Relaxed structures: amorphous La65Hf35 oxide

A learned potential made each cell by melting and quenching, and DFT then relaxed it at 0 K.

A cell of the glass, with its volume free (Hf13La24O62), relaxed in r2SCAN+rVV10:
99
Lattice="11.659 0 0 0 11.659 0 0 0 11.659" pbc="T T T"
La 5.735 11.03 0.005
O 11.401 4.581 0.241
O 6.485 3.902 0.293
O 1.762 8.726 0.314
O 1.751 2.972 0.61
Hf 6.989 5.913 0.594
O 8.296 10.571 0.592
O 10.523 7.492 0.928
La 1.66 0.601 1.046
O 9.042 1.631 1.282
La 3.889 3.823 1.288
O 2.111 5.656 1.265
O 5.189 6.011 1.315
O 7.761 7.673 1.517
O 10.988 11.51 1.613
La 3.578 7.505 1.827
O 8.284 5.084 1.903
Hf 0.682 4.275 2.006
La 11.63 9.293 2.082
O 5.899 0.281 2.193
La 7.374 2.836 2.208
O 3.122 1.497 2.528
Hf 9.368 6.781 2.548
O 0.096 2.4 2.599
La 7.535 9.95 2.825
Hf 10.176 1.145 3.019
O 1.607 10.807 2.992
O 11.092 5.574 3.086
O 1.678 8.085 3.173
O 5.217 3.114 3.292
O 2.252 4.03 3.425
O 9.841 8.534 3.465
O 4.416 8.968 3.557
Hf 4.73 1.062 3.697
O 8.965 11.32 3.749
O 8.904 2.495 3.953
O 3.94 6.145 3.977
Hf 2.656 9.629 4.231
La 1.56 1.746 4.423
O 8.481 6.379 4.425
O 11.25 0.681 4.669
Hf 3.854 4.286 4.77
La 1.265 6.361 4.754
O 7.12 8.938 4.841
O 3.615 11.336 4.829
La 9.733 4.411 4.907
O 6.233 0.648 5.007
La 5.956 6.871 5.083
O 0.246 3.722 5.273
O 3.813 2.302 5.361
O 5.563 4.662 5.805
O 1.975 8.566 5.798
La 9.153 8.268 5.928
La 9.443 0.084 6.018
La 5.531 10.257 6.052
O 2.601 4.936 6.313
O 11.184 6.727 6.355
La 6.011 2.455 6.536
O 5.099 7.933 7.008
O 9.541 3.991 7.135
O 10.773 10.025 7.184
O 7.755 10.324 7.177
O 7.925 1.395 7.384
La 0.455 3.643 7.447
O 10.741 1.543 7.504
O 7.905 7.109 7.512
La 0.688 8.384 7.724
O 5.381 0.097 7.843
O 4.685 3.125 8.361
La 3.487 5.433 8.452
Hf 9.206 2.463 8.564
Hf 7.233 11.537 8.716
La 9.183 5.714 8.777
O 1.969 10.348 8.893
O 1.476 2.007 9.009
La 6.127 7.81 9.034
La 11.653 11.601 8.963
O 7.657 3.633 9.14
La 3.645 1.128 9.23
O 2.403 7.564 9.402
O 10.598 3.634 9.481
O 1.521 4.74 9.536
O 10.734 7.346 9.507
O 9.03 0.692 9.7
O 5.321 5.429 9.824
O 7.058 9.886 9.878
Hf 5.856 3.451 10.061
O 6.198 1.087 10.162
Hf 2.838 9.315 10.437
O 7.767 6.665 10.52
Hf 0.585 3.186 10.623
O 10.734 10.294 10.796
O 11.479 1.323 11.035
O 4.17 2.691 10.964
La 9.115 8.641 11.011
O 4.683 8.828 10.997
La 0.686 6.608 11.076
O 3.341 11.272 11.157
Hf 9.743 0.246 11.649

A cell of the glass, with its volume free (Hf13La24O62), relaxed in r2SCAN+rVV10:
99
Lattice="11.5528 0 0 0 11.5528 0 0 0 11.5528" pbc="T T T"
O 7.798 5.743 0.06
Hf 2.34 4.489 0.249
O 0.371 5.342 0.172
O 3.884 3.16 0.338
La 1.543 10.45 0.499
O 3.369 0.476 0.636
O 5.272 6.472 0.649
O 0.376 8.209 0.647
Hf 7.124 7.56 0.799
La 8.085 1.02 0.935
O 6.717 3.005 1.09
O 8.923 8.413 1.079
O 2.458 6.354 1.284
O 11.36 0.735 1.453
La 11.273 3.156 1.484
Hf 3.936 7.722 1.545
O 5.673 8.919 1.521
O 5.878 0.19 1.938
Hf 0.542 6.679 1.906
O 1.998 3.738 2.131
La 4.646 2.167 2.214
O 2.534 9.195 2.361
O 10.449 5.507 2.476
O 9.275 2.455 2.576
La 7.821 4.414 2.594
O 7.381 6.788 2.646
O 8.883 11.213 2.765
Hf 10.408 0.824 3.354
La 9.17 8.942 3.39
O 5.648 4.022 3.475
O 0.019 8.015 3.467
La 4.839 10.131 3.52
O 4.321 7.713 3.625
O 0.323 2.361 3.843
O 1.216 5.698 3.889
Hf 1.386 9.624 4.019
O 2.714 11.257 4.013
Hf 1.73 3.678 4.154
O 11.391 10.797 4.188
O 3.461 2.555 4.298
O 6.793 9.266 4.399
Hf 10.723 6.003 4.53
La 6.308 6.937 4.668
O 9.067 7.027 4.875
O 9.566 0.958 5.247
O 6.696 1.816 5.337
Hf 5.524 3.442 5.389
O 10.411 4.287 5.416
O 7.341 4.639 5.451
Hf 3.16 0.913 5.596
La 7.387 11.054 5.741
O 1.75 9.08 5.847
O 9.352 9.72 5.798
O 4.697 11.298 5.945
O 1.909 4.206 6.12
La 2.308 6.86 6.131
O 4.922 5.323 6.269
O 11.486 6.69 6.294
La 8.761 2.759 6.424
O 4.161 2.406 6.696
La 10.821 11.309 6.664
O 1.675 0.384 6.784
O 7.106 7.283 7.06
La 9.505 7.806 7.178
La 11.551 4.491 7.454
Hf 7.042 5.268 7.457
O 6.547 3.325 7.615
O 8.314 0.665 7.827
O 10.778 2.238 7.827
O 6.554 10.168 7.955
La 5.635 1.193 8.142
La 3.659 4.405 8.086
O 8.933 5.043 8.096
O 3.372 8.116 8.147
O 1.73 5.824 8.214
La 2.439 10.302 8.315
O 9.666 9.787 8.512
La 5.626 8.119 8.731
O 5.835 5.74 8.987
Hf 8.023 10.812 9.226
O 4.034 0.005 9.485
O 4.369 2.692 9.453
O 10.599 7.051 9.462
O 0.92 9.415 9.809
La 10.956 1.416 9.963
O 1.486 0.404 10.073
La 1.741 7.248 10.066
O 6.781 0.446 10.358
O 3.371 5.372 10.359
La 9.666 5.232 10.471
O 7.111 8.926 10.494
Hf 3.046 1.604 10.564
O 1.427 2.97 10.743
O 9.407 11.322 10.745
La 10.197 8.973 10.754
La 5.689 4.499 11
O 9.79 2.984 11.176
O 3.44 8.838 11.373
La 5.238 10.598 11.452

A cell of the glass, with its volume free (Hf13La24O62), relaxed in r2SCAN+rVV10:
99
Lattice="11.5643 0 0 0 11.5643 0 0 0 11.5643" pbc="T T T"
O 10.626 9.737 0.327
O 3.924 6.323 0.612
O 8.448 4.627 0.815
O 8.39 7.532 0.933
O 7.986 10.497 0.897
O 2.691 2.687 1.085
O 4.119 11.404 1.114
O 11.296 4 1.302
Hf 2.218 0.743 1.492
O 0.741 7.269 1.476
O 5.803 2.759 1.743
La 10.083 6.205 1.784
O 5.363 8.885 1.84
La 1.799 5.089 1.888
La 10.1 11.456 1.869
O 1.965 10.184 2.017
O 6.209 5.671 2.074
Hf 7.304 3.936 2.346
Hf 4.691 6.968 2.439
O 0.478 1.161 2.537
O 8.57 2.295 2.676
Hf 3.962 10.22 2.962
La 10.733 3.007 3.191
La 7.499 8.983 3.234
O 3.226 0.741 3.265
O 9.953 8.041 3.312
O 3.292 8.169 3.333
O 3.635 5.514 3.432
La 0.852 8.626 3.503
La 4.083 3 3.601
O 8.461 5.338 3.674
O 8.579 10.94 3.681
O 11.428 5.334 3.817
O 1.678 3.436 3.881
O 5.675 10.724 4.019
O 5.932 7.286 4.213
O 11.349 10.609 4.234
O 6.449 3.627 4.284
La 7.238 1.157 4.393
O 2.96 10.236 4.798
Hf 6.721 5.558 4.923
La 1.636 0.606 4.952
La 9.935 6.732 5.246
O 9.483 1.151 5.47
Hf 0.867 4.439 5.464
La 3.447 6.939 5.542
O 0.814 7.419 5.541
Hf 9.806 10.684 5.45
O 4.016 1.813 5.559
O 8.686 8.984 5.757
O 5.143 5.404 6.148
O 0.916 2.57 6.239
La 4.646 10.935 6.293
O 10.553 4.502 6.442
O 2.363 5.045 6.506
O 7.894 5.952 6.508
O 6.809 0.465 6.649
O 10.891 10.582 7.11
O 3.019 8.513 7.243
O 2.709 0.249 7.386
La 10.448 2.191 7.364
La 3.144 2.817 7.516
O 10.244 6.969 7.711
La 0.564 8.482 7.686
O 5.665 9.208 7.695
O 8.036 3.434 7.983
La 7.871 8.329 7.981
O 5.379 2.625 8.114
Hf 9.379 5.192 8.132
Hf 7.052 1.586 8.251
La 5.982 4.891 8.266
Hf 4.142 8.593 8.837
O 8.947 1.11 8.869
O 0.483 1.333 8.934
O 7.997 6.155 9.25
Hf 2.219 0.083 9.308
O 3.795 4.425 9.306
O 10.33 3.955 9.427
O 9.394 9.214 9.434
O 0.96 10.002 9.388
O 4.949 6.864 9.482
O 2.322 7.659 9.728
O 2.972 1.851 9.806
La 10.546 11.257 9.763
O 3.768 10.274 9.888
O 6.483 1.109 10.188
Hf 3.147 5.956 10.347
O 6.889 8.775 10.453
O 6.419 4.142 10.56
La 8.595 2.896 10.799
La 0.672 2.845 10.872
La 4.735 2.68 11.068
O 1.619 4.967 11.067
O 1.344 0.183 11.314
La 6.693 6.317 11.331
Hf 8.718 9.056 11.33
La 5.789 10.674 11.386
O 10.169 1.384 11.562
La 1.392 9.09 11.56
